Relaxed structures: PtNb2Se6

In PtNb2Se6 at 2 GPa, every Se atom was replaced by S or Te. Each began in the structure of PtNb2Se6, and the atoms and the lattice relaxed at 2 GPa within its symmetry.

PtNb2Se6 (C2/m), at 2 GPa, relaxed in r2SCAN+rVV10 (VASP):
{"group": "C2/m", "cell": {"a": 12.245, "b": 3.362, "c": 10.282, "beta": 115.52}, "sites": [["Nb", "4i", 0.1789, 0.5, 0.288], ["Pt", "2a", 0, 0, 0], ["Se", "4i", 0.0025, 0, 0.2402], ["Se", "4i", 0.1573, 0.5, 0.5415], ["Se", "4i", 0.2211, 0, 0.1227]]}

PtNb2Se6 (C2/m), at 2 GPa, relaxed in optPBE-vdW (VASP):
{"group": "C2/m", "cell": {"a": 12.482, "b": 3.381, "c": 10.447, "beta": 116.14}, "sites": [["Nb", "4i", 0.1777, 0.5, 0.2874], ["Pt", "2a", 0, 0, 0], ["Se", "4i", 0.0024, 0, 0.2399], ["Se", "4i", 0.1579, 0.5, 0.5406], ["Se", "4i", 0.2215, 0, 0.1245]]}

PtNb2S6 (C2/m), at 2 GPa, relaxed in r2SCAN+rVV10 (VASP):
{"group": "C2/m", "cell": {"a": 11.529, "b": 3.258, "c": 9.788, "beta": 114.68}, "sites": [["Nb", "4i", 0.1841, 0.5, 0.2916], ["Pt", "2a", 0, 0, 0], ["S", "4i", 0.0075, 0, 0.2419], ["S", "4i", 0.1572, 0.5, 0.5423], ["S", "4i", 0.2213, 0, 0.124]]}

PtNb2S6 (C2/m), at 2 GPa, relaxed in rev-vdW-DF2 (VASP):
{"group": "C2/m", "cell": {"a": 11.486, "b": 3.234, "c": 9.766, "beta": 114.61}, "sites": [["Nb", "4i", 0.183, 0.5, 0.2903], ["Pt", "2a", 0, 0, 0], ["S", "4i", 0.0056, 0, 0.2429], ["S", "4i", 0.1562, 0.5, 0.5417], ["S", "4i", 0.2236, 0, 0.1236]]}

PtNb2S6 (C2/m), at 2 GPa, relaxed in optPBE-vdW (VASP):
{"group": "C2/m", "cell": {"a": 11.761, "b": 3.273, "c": 9.932, "beta": 115.28}, "sites": [["Nb", "4i", 0.1832, 0.5, 0.2914], ["Pt", "2a", 0, 0, 0], ["S", "4i", 0.0081, 0, 0.2417], ["S", "4i", 0.1582, 0.5, 0.5415], ["S", "4i", 0.2209, 0, 0.1257]]}

PtNb2Te6 (C2/m), at 2 GPa, relaxed in r2SCAN+rVV10 (VASP):
{"group": "C2/m", "cell": {"a": 13.334, "b": 3.54, "c": 11.037, "beta": 116.25}, "sites": [["Nb", "4i", 0.1711, 0.5, 0.2828], ["Pt", "2a", 0, 0, 0], ["Te", "4i", 0.0053, 0, 0.7643], ["Te", "4i", 0.1601, 0.5, 0.5423], ["Te", "4i", 0.2182, 0, 0.1194]]}

PtNb2Te6 (C2/m), at 2 GPa, relaxed in rev-vdW-DF2 (VASP):
{"group": "C2/m", "cell": {"a": 13.309, "b": 3.508, "c": 10.991, "beta": 116.61}, "sites": [["Nb", "4i", 0.1677, 0.5, 0.2799], ["Pt", "2a", 0, 0, 0], ["Te", "4i", 0.0089, 0, 0.7633], ["Te", "4i", 0.1595, 0.5, 0.5422], ["Te", "4i", 0.2208, 0, 0.1191]]}

PtNb2Te6 (C2/m), at 2 GPa, relaxed in optPBE-vdW (VASP):
{"group": "C2/m", "cell": {"a": 13.542, "b": 3.563, "c": 11.204, "beta": 116.86}, "sites": [["Nb", "4i", 0.1704, 0.5, 0.2824], ["Pt", "2a", 0, 0, 0], ["Te", "4i", 0.0053, 0, 0.7648], ["Te", "4i", 0.1599, 0.5, 0.5413], ["Te", "4i", 0.2191, 0, 0.1211]]}
